Relaxed surfaces of BaAl2Ge2 (I4/mmm)

Miller indices refer to the conventional cell with roughly a = 4.2 Å, c = 13.5 Å. A slab's termination, or an adsorbate's site, needn't be the most stable one. Unless it was free, the lattice is the bulk crystal's, which may come from another functional.

A (103) slab (6 Al, 3 Ba and 6 Ge atoms), relaxed in RPBE:
15
Lattice="4.2606 0 0 -2.1303 9.3389 0 0 0 23.5668" pbc="T T F"
Al 2.13 2.299 8.014
Ge 0 9.076 8.277
Ge 0 3.527 8.632
Ba 2.13 6.479 8.84
Al 0 0.932 9.395
Al 0 8.892 10.956
Ge 0 6.297 11.517
Ba 2.13 3.508 11.783
Ge 0 0.718 12.05
Al 2.13 7.462 12.611
Al 0 6.083 14.172
Ba 2.13 0.537 14.727
Ge 0 3.488 14.935
Ge 2.13 7.278 15.289
Al 2.13 4.716 15.553

A (103) slab with O added as an adsorbate (12 Al, 6 Ba, 12 Ge and 1 O atoms), relaxed in RPBE with the first 16 atoms held:
31
Lattice="8.5211 0 0 -2.1303 9.3389 0 0 0 23.5668" pbc="T T F"
Al 2.13 2.299 6.764
Al 6.391 2.299 6.764
Ge 0 9.076 7.027
Ge 4.261 9.076 7.027
Ge 0 3.527 7.382
Ge 4.261 3.527 7.382
Ba 2.13 6.479 7.59
Ba 6.391 6.479 7.59
Al 0 0.932 8.145
Al 4.261 0.932 8.145
Al 0 8.892 9.706
Al 4.261 8.892 9.706
Ge 0 6.297 10.267
Ge 4.261 6.297 10.267
Ba 2.13 3.508 10.533
Ba 6.391 3.508 10.533
Ge 0.049 0.715 10.804
Ge 4.322 0.724 10.807
Al 2.13 7.507 11.335
Al 6.426 7.481 11.37
Al 4.456 6.039 12.915
Al -0.019 6.124 12.854
O 1.288 7.423 12.996
Ba 2.427 0.532 13.585
Ba 6.71 0.738 13.57
Ge 0.293 3.652 13.649
Ge 4.486 3.438 13.777
Ge 6.483 7.279 14.083
Al 6.598 4.709 14.354
Al 2.444 4.773 14.494
Ge 2.777 7.312 14.479

A (103) slab with O added as an adsorbate (12 Al, 6 Ba, 12 Ge and 1 O atoms), relaxed in RPBE with the first 16 atoms held:
31
Lattice="8.5211 0 0 -2.1303 9.3389 0 0 0 23.5668" pbc="T T F"
Al 2.13 2.299 6.764
Al 6.391 2.299 6.764
Ge 0 9.076 7.027
Ge 4.261 9.076 7.027
Ge 0 3.527 7.382
Ge 4.261 3.527 7.382
Ba 2.13 6.479 7.59
Ba 6.391 6.479 7.59
Al 0 0.932 8.145
Al 4.261 0.932 8.145
Al 0 8.892 9.706
Al 4.261 8.892 9.706
Ge 0 6.297 10.267
Ge 4.261 6.297 10.267
Ba 2.13 3.508 10.533
Ba 6.391 3.508 10.533
Ge 0.018 0.713 10.809
Ge 4.227 0.677 10.828
Al 6.405 7.475 11.34
Al 2.109 7.424 11.384
Al -0.041 6.045 12.933
Al 4.319 6.162 12.898
Ba 6.317 0.462 13.436
Ge 4.463 3.569 13.44
Ba 2.045 0.871 13.768
Ge -0.289 3.432 13.809
Ge 6.433 7.407 14.033
Ge 2.079 7.157 14.097
Al 2.406 4.641 14.355
Al 6.302 4.915 14.525
O 1.348 3.313 14.862

A (103) slab (12 Al, 6 Ba and 12 Ge atoms), relaxed in RPBE with the first 16 atoms held:
30
Lattice="8.5211 0 0 -2.1303 9.3389 0 0 0 23.5668" pbc="T T F"
Al 2.13 2.299 6.764
Al 6.391 2.299 6.764
Ge 0 9.076 7.027
Ge 4.261 9.076 7.027
Ge 0 3.527 7.382
Ge 4.261 3.527 7.382
Ba 2.13 6.479 7.59
Ba 6.391 6.479 7.59
Al 0 0.932 8.145
Al 4.261 0.932 8.145
Al 0 8.892 9.706
Al 4.261 8.892 9.706
Ge 0 6.297 10.267
Ge 4.261 6.297 10.267
Ba 2.13 3.508 10.533
Ba 6.391 3.508 10.533
Ge 0 0.717 10.792
Ge 4.261 0.716 10.793
Al 2.132 7.46 11.352
Al 6.392 7.461 11.35
Al 0.002 6.089 12.912
Al 4.266 6.091 12.913
Ba 2.132 0.543 13.462
Ba 6.392 0.544 13.463
Ge 0.001 3.501 13.674
Ge 4.262 3.503 13.678
Ge 2.138 7.285 14.033
Ge 6.398 7.287 14.031
Al 2.131 4.729 14.291
Al 6.393 4.729 14.295
